Relaxed structures from a DFT study of an O vacancy near the interface of orthorhombic Hf0.5Zr0.5O2(100) on amorphous SiO2

They can include metastable forms and reference structures, such as a clean host or a free molecule. Learned potentials proposed many of the starting structures, and made any amorphous part.

A periodic cell (Hf25O173Si37Zr25, charge -2), relaxed in r2SCAN:
260
Lattice="11.3069 0 0 0.0483 11.343 0 0 0 25.8547" pbc="T T T"
O 9.691 7.988 0.011
O 11.196 10.254 0.022
O 6.73 1.062 0.156
O 2.883 6.001 0.172
O 4.948 7.638 0.233
O 7.267 8.838 0.244
O 9.31 1.883 0.284
O 0.357 6.786 0.31
O 4.881 4.12 0.386
O 2.449 10.917 0.373
Zr 2.41 1.842 0.969
Zr 9.111 4.128 0.961
Hf 1.099 4.984 0.985
Hf 3.561 9.311 1.102
Zr 11.302 8.604 1.207
Zr 4.647 5.829 1.322
Zr 6.836 10.691 1.291
Hf 10.465 0.607 1.446
Hf 5.9 2.782 1.364
Hf 8.23 7.399 1.407
O 8.801 10.738 1.726
O 4.245 1.596 1.77
O 10.915 3.683 1.825
O 6.603 6.191 1.845
O 1.871 8.434 1.871
O 7.682 3.317 2.422
O 2.018 3.407 2.433
O 5.316 10.076 2.408
O 0.943 1.084 2.454
O 8.898 5.606 2.574
O 9.911 7.924 2.563
O 6.474 1.02 2.732
O 3.18 5.575 2.659
O 4.162 7.903 2.665
O 11.039 10.236 2.681
O 0.689 6.117 2.917
O 5.274 4.047 2.981
O 7.481 8.681 2.951
O 3.016 10.71 3.006
O 9.784 1.618 3.097
Zr 4.597 0.519 3.645
Zr 0.255 2.852 3.634
Zr 7.061 5.121 3.665
Zr 2.431 7.322 3.651
Zr 9.276 9.691 3.743
Hf 7.943 1.818 4.029
Hf 3.417 4.083 4.042
Hf 10.305 6.3 4.033
Hf 5.654 8.589 3.983
Hf 1.27 10.877 3.996
O 3.484 1.998 4.443
O 5.816 6.528 4.449
O 10.323 4.237 4.517
O 1.242 8.784 4.478
O 8.091 11.104 4.508
O 0.505 1.278 5.019
O 7.285 3.561 5.047
O 5.065 10.343 5.036
O 2.743 5.812 5.129
O 9.565 8.088 5.059
O 1.651 3.563 5.224
O 8.462 5.838 5.211
O 6.166 1.303 5.299
O 3.947 8.081 5.264
O 10.731 10.358 5.255
O 9.163 2.018 5.738
O 4.68 4.257 5.702
O 0.182 6.507 5.702
O 6.954 8.803 5.665
O 2.485 11.085 5.697
Zr 2.28 1.829 6.339
Zr 9.086 4.1 6.316
Zr 4.575 6.35 6.318
Zr 0.084 8.611 6.298
Zr 6.842 10.913 6.308
Hf 10.363 0.611 6.592
Hf 8.119 7.439 6.623
Hf 3.655 9.694 6.635
Hf 5.834 2.875 6.682
Hf 1.364 5.115 6.717
O 6.444 6.227 7.104
O 1.942 8.575 7.102
O 8.678 10.767 7.122
O 4.136 1.714 7.172
O 10.898 3.974 7.237
O 0.811 1.112 7.585
O 7.595 3.451 7.694
O 3.14 5.682 7.68
O 9.885 7.988 7.651
O 5.42 10.227 7.68
O 8.83 5.704 7.842
O 11.044 10.214 7.817
O 6.546 1.153 7.933
O 1.998 3.408 7.909
O 4.28 7.989 7.872
O 9.701 1.587 8.345
O 0.745 6.363 8.286
O 7.509 8.566 8.333
O 5.212 3.934 8.414
O 3.07 10.821 8.361
Zr 6.993 5.194 8.936
Zr 2.499 7.452 8.899
Zr 9.221 9.782 8.896
Zr 4.782 0.637 8.978
Zr 11.175 2.876 9.063
Hf 1.222 10.884 9.13
Hf 10.239 6.509 9.237
Hf 5.708 8.684 9.328
Hf 7.966 2.004 9.394
Hf 3.383 3.993 9.366
O 1.231 8.836 9.631
O 5.704 6.606 9.681
O 8.285 0.001 10.031
O 3.514 1.922 9.964
O 0.611 1.253 10.112
O 10.768 4.644 10.106
O 2.689 5.811 10.205
O 9.585 8.22 10.246
O 5.111 10.447 10.302
O 10.711 10.445 10.348
O 8.443 5.963 10.365
O 7.176 3.715 10.478
O 6.139 1.441 10.6
O 3.876 8.191 10.561
O 1.704 3.503 10.723
O 7.039 8.986 10.943
O 0.108 6.794 11.008
O 4.638 4.29 11.066
O 2.224 10.846 11.115
Zr 9.068 4.157 11.393
Zr 4.429 6.363 11.449
Zr 2.167 1.582 11.526
Zr 0.196 8.804 11.467
Hf 9.936 0.479 11.622
Hf 1.066 5.245 11.742
Zr 6.76 10.999 11.686
Hf 8.27 7.555 11.843
Hf 5.949 3.058 12.117
O 6.383 6.39 12.139
Hf 3.404 9.571 12.286
O 1.856 8.36 12.365
O 0.23 1.48 12.605
O 10.787 3.936 12.579
O 8.477 11.161 12.632
O 2.89 5.815 12.744
O 9.9 8.275 12.877
O 3.483 0.943 12.962
O 8.802 5.883 12.993
O 10.962 10.436 12.956
O 5.222 10.388 13.133
O 6.099 1.281 13.15
O 4.603 7.723 13.194
O 1.86 3.216 13.315
O 7.471 3.841 13.259
Si 0.251 2.84 13.447
O 7.288 8.317 13.51
O 4.514 3.421 13.588
Si 6.112 7.254 13.55
O 0.698 5.854 13.705
Si 4.811 0.509 13.792
Si 10.325 9.371 14.008
Si 7.853 5.199 14.117
Si 2.184 6.13 14.228
O 2.783 9.907 14.205
Si 3.136 3.523 14.374
O 6.522 6.059 14.617
O 0.302 8.834 14.823
O 11.033 2.651 14.92
O 2.82 4.918 15.117
O 2.461 7.435 15.124
Si 1.896 8.954 15.134
O 9.203 9.65 15.154
O 4.779 0.703 15.423
O 2.86 2.389 15.516
O 8.719 5.002 15.483
O 0.398 0.277 16.01
Si 11.08 1.738 16.238
Si 4.116 1.862 16.366
O 9.556 7.368 16.445
O 5.069 3.186 16.546
Si 9.249 8.956 16.626
O 9.531 1.526 16.667
Si 9.433 5.779 16.708
O 1.831 9.513 16.692
O 10.821 5.007 17.061
Si 0.604 10.454 17.149
O 7.518 3.094 17.316
O 0.548 2.61 17.363
O 7.826 9.147 17.448
O 10.49 9.672 17.414
Si 6.058 3.607 17.746
O 3.704 1.42 17.884
Si 8.699 2.175 17.88
Si 11.088 3.811 18.132
O 8.658 5.602 18.109
O 6.117 5.183 18.152
O 0.944 11.272 18.516
O 8.029 0.976 18.723
O 9.731 3.11 18.725
Si 7.105 8.919 18.908
Si 7.364 5.822 19.008
O 5.587 2.78 19.056
O 5.487 9.064 19.191
Si 4.284 1.868 19.343
O 7.335 7.389 19.336
O 0.669 4.336 19.351
O 1.288 6.911 19.702
O 7.814 9.963 19.923
Si 8.456 0.075 19.988
Si 0.333 10.948 19.974
O 10.087 11.285 20.022
O 4.751 0.553 20.136
O 0.53 9.369 20.138
O 3.318 2.668 20.393
O 7.491 5.055 20.42
Si 1.173 5.441 20.381
O 3.091 8.748 20.406
Si 1.56 8.241 20.595
Si 4.701 8.8 20.61
O 2.644 5.102 20.924
O 0.979 0.452 21.145
O 5.091 4.377 21.215
O 8.02 0.861 21.306
Si 3.581 3.911 21.439
O 5.19 7.447 21.358
Si 4.701 0.175 21.715
Si 6.6 4.62 21.694
O 0.196 5.526 21.673
O 5.078 9.947 21.697
O 1.116 7.929 22.123
O 3.265 0.43 22.344
O 7.234 3.252 22.253
Si 7.255 1.659 22.448
Si 1.695 0.666 22.565
O 5.758 1.061 22.556
O 6.526 5.78 22.825
Si 0.479 6.613 22.854
Si 5.472 7.017 22.903
O 3.383 3.669 23.032
O 1.399 2.149 23.143
O 4.102 6.649 23.657
O 10.42 6.777 23.69
O 1.242 10.929 23.671
O 8.102 1.404 23.8
O 6.165 8.222 23.752
O 1.64 6.184 23.868
Si 2.509 2.855 24.146
Si 2.844 6.938 24.683
O 3.303 1.722 24.955
O 2.679 8.472 25.149
Si 7.928 1.905 25.304
Si 10.201 6.446 25.285
Si 5.875 8.673 25.267
Si 1.144 11.096 25.266
O 1.874 3.589 25.493
O 10.693 4.803 25.533
O 7.437 3.409 25.638
O 5.205 10.101 25.639
O 0.589 1.221 25.777
O 8.645 5.902 25.808

A periodic cell (Hf25O173Si37Zr25, charge +1, net moment 1 μB), relaxed in r2SCAN:
260
Lattice="11.3069 0 0 0.0483 11.343 0 0 0 25.8547" pbc="T T T"
O 9.678 7.987 0.002
O 11.179 10.272 0.036
O 6.724 1.064 0.161
O 2.867 6.004 0.16
O 4.938 7.647 0.217
O 7.256 8.833 0.249
O 9.298 1.877 0.288
O 0.331 6.772 0.319
O 4.866 4.104 0.406
O 2.44 10.913 0.372
Zr 2.421 1.836 0.945
Zr 9.108 4.114 0.938
Hf 1.085 4.963 0.929
Hf 3.548 9.283 1.033
Zr 11.288 8.602 1.182
Zr 4.639 5.835 1.284
Zr 6.827 10.686 1.264
Hf 10.461 0.605 1.432
Hf 5.909 2.77 1.357
Hf 8.226 7.393 1.393
O 8.793 10.731 1.743
O 4.25 1.585 1.781
O 10.913 3.682 1.825
O 6.589 6.19 1.855
O 1.856 8.442 1.88
O 7.687 3.314 2.427
O 2.027 3.408 2.443
O 5.314 10.083 2.401
O 0.933 1.085 2.466
O 8.894 5.603 2.584
O 4.16 7.912 2.647
O 9.909 7.92 2.556
O 6.487 1.014 2.748
O 3.211 5.585 2.666
O 11.035 10.229 2.691
O 0.702 6.12 2.941
O 5.286 4.018 3.011
O 7.481 8.671 2.965
O 3.005 10.724 3.044
O 9.785 1.612 3.114
Zr 4.593 0.505 3.614
Zr 0.262 2.848 3.61
Zr 7.058 5.108 3.641
Zr 2.418 7.328 3.608
Zr 9.266 9.69 3.714
Hf 5.643 8.587 3.946
Hf 7.949 1.807 4.014
Hf 3.422 4.077 4.011
Hf 10.306 6.295 4.008
Hf 1.252 10.882 3.983
O 3.494 1.986 4.468
O 10.328 4.232 4.517
O 5.822 6.528 4.473
O 1.236 8.79 4.503
O 8.095 11.093 4.538
O 0.503 1.281 5.046
O 5.065 10.331 5.032
O 7.293 3.547 5.052
O 2.755 5.815 5.131
O 9.571 8.085 5.057
O 1.674 3.557 5.236
O 8.468 5.821 5.225
O 6.18 1.284 5.341
O 3.937 8.085 5.254
O 10.705 10.381 5.289
O 4.68 4.256 5.721
O 0.18 6.515 5.727
O 6.963 8.802 5.674
O 2.463 11.078 5.733
O 9.167 2.008 5.772
Zr 2.301 1.802 6.287
Zr 9.116 4.075 6.29
Zr 4.58 6.354 6.272
Zr 0.076 8.623 6.272
Zr 6.856 10.87 6.277
Hf 10.37 0.626 6.617
Hf 5.841 2.879 6.634
Hf 8.127 7.416 6.585
Hf 3.65 9.676 6.604
Hf 1.376 5.136 6.657
O 6.436 6.215 7.124
O 1.933 8.546 7.132
O 4.132 1.735 7.191
O 10.955 3.989 7.181
O 8.669 10.863 7.218
O 0.819 1.133 7.63
O 9.89 7.947 7.648
O 7.604 3.431 7.693
O 3.165 5.652 7.709
O 5.397 10.236 7.668
O 2.005 3.395 7.944
O 8.78 5.673 7.861
O 4.296 7.982 7.859
O 11.026 10.215 7.852
O 6.509 1.145 7.98
O 7.519 8.578 8.314
O 5.258 3.933 8.444
O 0.766 6.258 8.361
O 3.056 10.81 8.391
O 9.756 1.806 8.454
Zr 6.938 5.216 8.916
Zr 2.524 7.438 8.88
Zr 9.21 9.733 8.909
Zr 4.711 0.638 8.974
Zr 0.182 2.9 8.961
Hf 10.22 6.411 9.171
Hf 1.209 10.83 9.163
Hf 7.88 1.925 9.252
Hf 3.431 4.052 9.347
Hf 5.708 8.732 9.28
O 5.725 6.638 9.686
O 1.226 8.768 9.656
O 10.292 4.331 9.868
O 8.367 0.056 10.033
O 3.518 1.98 9.998
O 0.564 1.212 10.155
O 9.633 8.136 10.221
O 2.746 5.831 10.275
O 5.17 10.48 10.28
O 7.461 3.622 10.443
O 8.394 6.004 10.416
O 10.728 10.339 10.395
O 3.914 8.224 10.536
O 6.193 1.48 10.641
O 1.61 3.552 10.64
O 7.13 9.065 10.887
O 4.734 4.329 11.036
O 11.308 6.528 11.036
O 2.263 10.863 11.126
Zr 2.178 1.57 11.538
Zr 4.473 6.432 11.456
Zr 0.165 8.635 11.457
Zr 9.059 4.397 11.556
Hf 10.07 0.408 11.666
Zr 6.769 11.032 11.709
Hf 8.244 7.623 11.819
Hf 1.264 5.27 11.87
Hf 5.922 3.075 12.145
O 6.411 6.463 12.156
O 1.87 8.236 12.284
Hf 3.385 9.538 12.309
O 10.861 4.006 12.536
O 8.441 0.013 12.619
O 0.269 1.52 12.633
O 3.037 5.827 12.851
O 9.885 8.247 12.876
O 3.476 1.016 12.979
O 8.799 5.896 13.029
O 10.97 10.383 12.957
O 5.193 10.431 13.095
O 6.083 1.315 13.173
O 7.47 3.894 13.231
O 4.624 7.806 13.176
O 1.896 3.309 13.287
Si 0.283 2.901 13.452
O 7.289 8.409 13.488
O 4.536 3.457 13.58
Si 6.125 7.337 13.566
Si 4.794 0.532 13.81
O 0.817 5.876 13.779
Si 10.344 9.318 14.034
Si 7.823 5.233 14.177
O 2.718 9.897 14.159
Si 2.294 6.148 14.338
Si 3.17 3.534 14.407
O 6.512 6.13 14.622
O 0.331 8.742 14.787
O 11.041 2.71 14.904
O 9.215 9.624 15.143
O 2.898 4.911 15.197
O 2.562 7.476 15.188
Si 1.896 8.958 15.173
O 4.754 0.681 15.431
O 2.86 2.363 15.482
O 8.694 5.012 15.506
O 0.368 0.298 15.978
Si 11.063 1.767 16.221
Si 4.094 1.844 16.391
O 9.54 7.368 16.447
O 5.049 3.167 16.542
O 9.509 1.569 16.612
Si 9.229 8.956 16.644
Si 9.424 5.785 16.749
O 1.807 9.565 16.686
O 10.812 5.008 17.059
Si 0.572 10.503 17.153
O 0.548 2.624 17.337
O 7.494 3.085 17.311
O 7.804 9.15 17.436
O 10.477 9.688 17.394
Si 6.037 3.592 17.758
O 3.662 1.407 17.891
Si 8.687 2.172 17.864
Si 11.083 3.808 18.134
O 8.642 5.59 18.13
O 6.1 5.168 18.151
O 0.896 11.324 18.508
O 8.048 0.948 18.686
O 9.726 3.099 18.708
Si 7.082 8.919 18.906
Si 7.337 5.816 19.021
O 5.559 2.753 19.052
O 5.467 9.066 19.18
O 0.669 4.325 19.346
O 7.314 7.387 19.317
Si 4.252 1.853 19.358
O 1.275 6.904 19.689
O 7.799 9.96 19.914
Si 8.445 0.069 19.98
Si 0.319 10.951 19.974
O 4.715 0.536 20.144
O 0.54 9.371 20.087
O 10.073 11.27 20.054
O 3.289 2.663 20.398
O 7.473 5.053 20.43
Si 1.162 5.439 20.375
O 3.08 8.739 20.404
Si 1.548 8.237 20.574
Si 4.688 8.794 20.602
O 2.629 5.105 20.933
O 0.987 0.44 21.139
O 5.079 4.364 21.205
O 7.991 0.882 21.274
O 5.185 7.436 21.341
Si 3.568 3.912 21.432
Si 4.691 0.156 21.724
Si 6.582 4.61 21.702
O 0.174 5.524 21.661
O 5.068 9.929 21.701
O 1.087 7.935 22.105
O 7.214 3.25 22.277
O 3.263 0.413 22.376
Si 7.238 1.654 22.437
Si 1.692 0.649 22.56
O 5.748 1.045 22.563
O 6.498 5.765 22.839
Si 0.451 6.618 22.828
Si 5.461 7.013 22.883
O 3.38 3.672 23.032
O 1.396 2.129 23.152
O 4.084 6.671 23.648
O 10.398 6.777 23.681
O 6.169 8.212 23.738
O 1.223 10.918 23.673
O 8.094 1.387 23.791
O 1.603 6.189 23.865
Si 2.511 2.847 24.125
Si 2.819 6.931 24.655
O 3.31 1.73 24.965
O 2.648 8.462 25.156
Si 5.878 8.671 25.24
Si 7.922 1.898 25.285
Si 10.184 6.441 25.265
Si 1.133 11.099 25.258
O 1.87 3.58 25.483
O 10.679 4.789 25.514
O 7.43 3.401 25.642
O 5.204 10.097 25.624
O 0.588 1.224 25.788
O 8.636 5.896 25.816

A periodic cell (Hf25O173Si37Zr25, charge +1, net moment 1 μB), relaxed in r2SCAN:
260
Lattice="11.3069 0 0 0.0483 11.343 0 0 0 25.8547" pbc="T T T"
O 9.669 7.968 0.005
O 11.184 10.252 0.033
O 6.72 1.033 0.159
O 2.851 5.987 0.193
O 4.929 7.629 0.238
O 9.296 1.843 0.291
O 0.315 6.743 0.333
O 7.248 8.811 0.259
O 4.861 4.08 0.414
O 2.438 10.9 0.39
Zr 2.422 1.817 0.949
Zr 9.102 4.085 0.934
Hf 1.071 4.931 0.93
Hf 3.544 9.276 1.072
Zr 11.288 8.582 1.18
Zr 4.637 5.811 1.292
Zr 6.83 10.665 1.275
Hf 10.465 0.579 1.437
Hf 5.909 2.742 1.358
Hf 8.224 7.371 1.397
O 8.799 10.7 1.739
O 4.25 1.557 1.785
O 10.904 3.645 1.826
O 6.589 6.161 1.859
O 1.848 8.415 1.895
O 7.691 3.287 2.431
O 2.023 3.392 2.436
O 5.324 10.064 2.424
O 0.937 1.059 2.475
O 8.895 5.574 2.579
O 9.912 7.893 2.555
O 6.491 0.998 2.74
O 3.236 5.56 2.694
O 4.156 7.894 2.662
O 11.037 10.204 2.696
O 0.706 6.077 2.947
O 5.293 3.975 3.021
O 7.484 8.636 2.975
O 9.787 1.578 3.127
O 3.011 10.685 3.05
Zr 4.601 0.489 3.624
Zr 0.263 2.819 3.613
Zr 7.058 5.079 3.639
Zr 2.417 7.295 3.617
Zr 9.266 9.662 3.717
Hf 7.951 1.777 4.017
Hf 3.424 4.043 4.024
Hf 10.304 6.264 4.004
Hf 5.642 8.565 3.959
Hf 1.257 10.852 3.99
O 3.462 1.947 4.46
O 10.321 4.192 4.522
O 5.824 6.501 4.474
O 1.235 8.755 4.51
O 8.076 11.064 4.514
O 9.568 8.058 5.046
O 5.055 10.31 5.05
O 0.496 1.252 5.061
O 7.3 3.518 5.071
O 2.742 5.783 5.145
O 1.662 3.529 5.237
O 8.465 5.79 5.209
O 6.162 1.267 5.309
O 3.937 8.052 5.262
O 10.722 10.349 5.297
O 4.674 4.221 5.721
O 0.161 6.476 5.733
O 6.943 8.777 5.685
O 2.45 11.045 5.747
O 9.153 1.959 5.814
Zr 2.28 1.777 6.296
Zr 9.106 4.046 6.293
Zr 4.587 6.313 6.27
Zr 0.075 8.589 6.276
Zr 6.852 10.864 6.278
Hf 10.371 0.573 6.631
Hf 5.875 2.853 6.643
Hf 8.112 7.382 6.562
Hf 3.648 9.644 6.608
Hf 1.365 5.1 6.661
O 6.44 6.151 7.112
O 1.933 8.504 7.132
O 8.698 10.758 7.116
O 4.125 1.712 7.165
O 10.928 3.921 7.202
O 9.878 7.921 7.617
O 0.809 1.112 7.668
O 7.64 3.387 7.746
O 3.158 5.631 7.707
O 5.4 10.209 7.691
O 8.787 5.647 7.837
O 6.497 1.153 7.914
O 1.983 3.388 7.935
O 4.305 7.95 7.862
O 11.032 10.19 7.902
O 7.512 8.459 8.321
O 5.27 3.92 8.43
O 0.765 6.256 8.356
O 3.034 10.763 8.393
O 9.742 1.628 8.599
Zr 4.706 0.627 8.923
Zr 6.97 5.171 8.916
Zr 2.53 7.421 8.867
Zr 9.168 9.686 8.882
Zr 0.157 2.875 8.999
Hf 10.205 6.401 9.136
Hf 1.208 10.829 9.199
Hf 7.858 1.813 9.339
Hf 3.439 4.041 9.3
Hf 5.726 8.703 9.284
O 7.864 11.034 9.649
O 5.739 6.598 9.683
O 1.227 8.782 9.675
O 10.317 4.37 9.836
O 3.452 1.971 9.855
O 0.6 1.207 10.227
O 9.643 8.118 10.193
O 2.761 5.814 10.256
O 5.105 10.454 10.343
O 8.411 5.987 10.408
O 5.966 1.49 10.534
O 7.461 3.597 10.492
O 3.926 8.179 10.519
O 1.629 3.54 10.625
O 10.673 10.392 10.571
O 4.715 4.277 11.042
O 11.32 6.519 11.031
O 7.048 8.995 10.954
O 2.356 10.918 11.139
O 8.381 1.226 11.404
Zr 4.522 6.39 11.441
Zr 0.19 8.535 11.444
Zr 2.32 1.608 11.519
Zr 6.749 11.094 11.505
Hf 10.269 0.724 11.626
Zr 9.121 4.387 11.552
Hf 1.311 5.243 11.829
Hf 8.261 7.621 11.813
Hf 5.997 3.089 12.147
O 6.447 6.418 12.173
Hf 3.517 9.55 12.214
O 1.908 8.335 12.278
O 10.945 3.959 12.524
O 0.536 1.514 12.759
O 3.02 5.916 12.805
O 9.835 8.607 12.765
O 3.73 1.24 12.887
O 8.892 5.956 13.044
O 5.271 10.488 13.049
O 6.3 1.3 13.139
O 7.572 3.926 13.233
O 4.675 7.807 13.165
O 2.029 3.448 13.277
O 9.882 11.098 13.285
Si 0.448 2.952 13.49
O 7.334 8.383 13.503
O 4.704 3.624 13.644
Si 6.166 7.315 13.575
O 0.788 5.913 13.714
Si 4.947 0.596 13.771
Si 10.072 9.674 14.007
O 2.832 10.063 14.045
Si 7.913 5.263 14.185
Si 2.246 6.267 14.27
Si 3.299 3.708 14.408
O 0.306 9.334 14.372
O 6.582 6.131 14.641
O 11.174 2.825 14.935
O 2.354 7.661 15.027
Si 1.835 9.199 14.96
O 2.948 5.098 15.163
O 9.076 9.55 15.253
O 4.85 0.801 15.384
O 2.958 2.514 15.455
O 8.767 5.041 15.53
O 0.323 0.376 15.986
Si 11.078 1.859 16.227
Si 4.169 1.943 16.363
O 9.674 7.357 16.516
O 1.734 9.642 16.526
O 9.508 1.727 16.568
O 5.105 3.268 16.579
Si 9.24 8.907 16.729
Si 9.47 5.782 16.805
O 10.837 4.99 17.146
Si 0.551 10.558 17.125
O 0.579 2.622 17.396
O 7.528 3.176 17.387
O 10.478 9.725 17.399
O 7.833 9.043 17.549
O 3.712 1.457 17.844
Si 6.064 3.66 17.826
Si 8.707 2.22 17.881
Si 11.116 3.789 18.213
O 8.649 5.644 18.17
O 6.115 5.224 18.266
O 0.934 11.305 18.507
O 8.087 0.94 18.631
O 9.753 3.086 18.781
Si 7.1 8.889 19.013
O 5.588 2.758 19.078
Si 7.382 5.835 19.123
O 5.474 8.998 19.212
Si 4.268 1.863 19.339
O 0.719 4.281 19.417
O 7.378 7.388 19.519
O 1.272 6.877 19.71
Si 8.458 0.103 19.964
O 7.761 10.017 19.964
Si 0.328 10.93 19.964
O 10.082 11.259 20.027
O 4.696 0.522 20.109
O 0.522 9.347 20.078
O 3.31 2.675 20.384
Si 1.193 5.422 20.42
O 3.061 8.728 20.406
O 7.532 5.008 20.496
Si 1.531 8.221 20.583
Si 4.665 8.761 20.622
O 2.669 5.118 20.97
O 0.992 0.406 21.142
O 8.041 0.982 21.229
O 5.114 4.348 21.232
Si 3.598 3.903 21.443
O 5.136 7.408 21.379
Si 4.693 0.147 21.692
O 0.196 5.5 21.696
O 5.053 9.917 21.692
Si 6.607 4.6 21.757
O 1.072 7.929 22.116
O 3.276 0.427 22.362
Si 7.259 1.651 22.438
O 7.218 3.253 22.376
O 5.777 1.019 22.511
Si 1.702 0.634 22.559
O 6.503 5.773 22.872
Si 0.449 6.611 22.85
Si 5.443 6.999 22.917
O 3.396 3.642 23.037
O 1.397 2.112 23.15
O 4.081 6.637 23.697
O 10.389 6.761 23.69
O 1.25 10.902 23.678
O 8.098 1.329 23.793
O 6.14 8.217 23.752
O 1.599 6.191 23.89
Si 2.514 2.825 24.126
Si 2.812 6.92 24.692
O 3.308 1.705 24.968
O 2.639 8.452 25.184
Si 7.923 1.86 25.282
Si 10.173 6.419 25.272
Si 5.862 8.658 25.261
Si 1.14 11.082 25.263
O 1.871 3.561 25.478
O 10.67 4.763 25.512
O 7.431 3.366 25.637
O 5.193 10.083 25.655
O 0.59 1.206 25.793
O 8.628 5.872 25.818
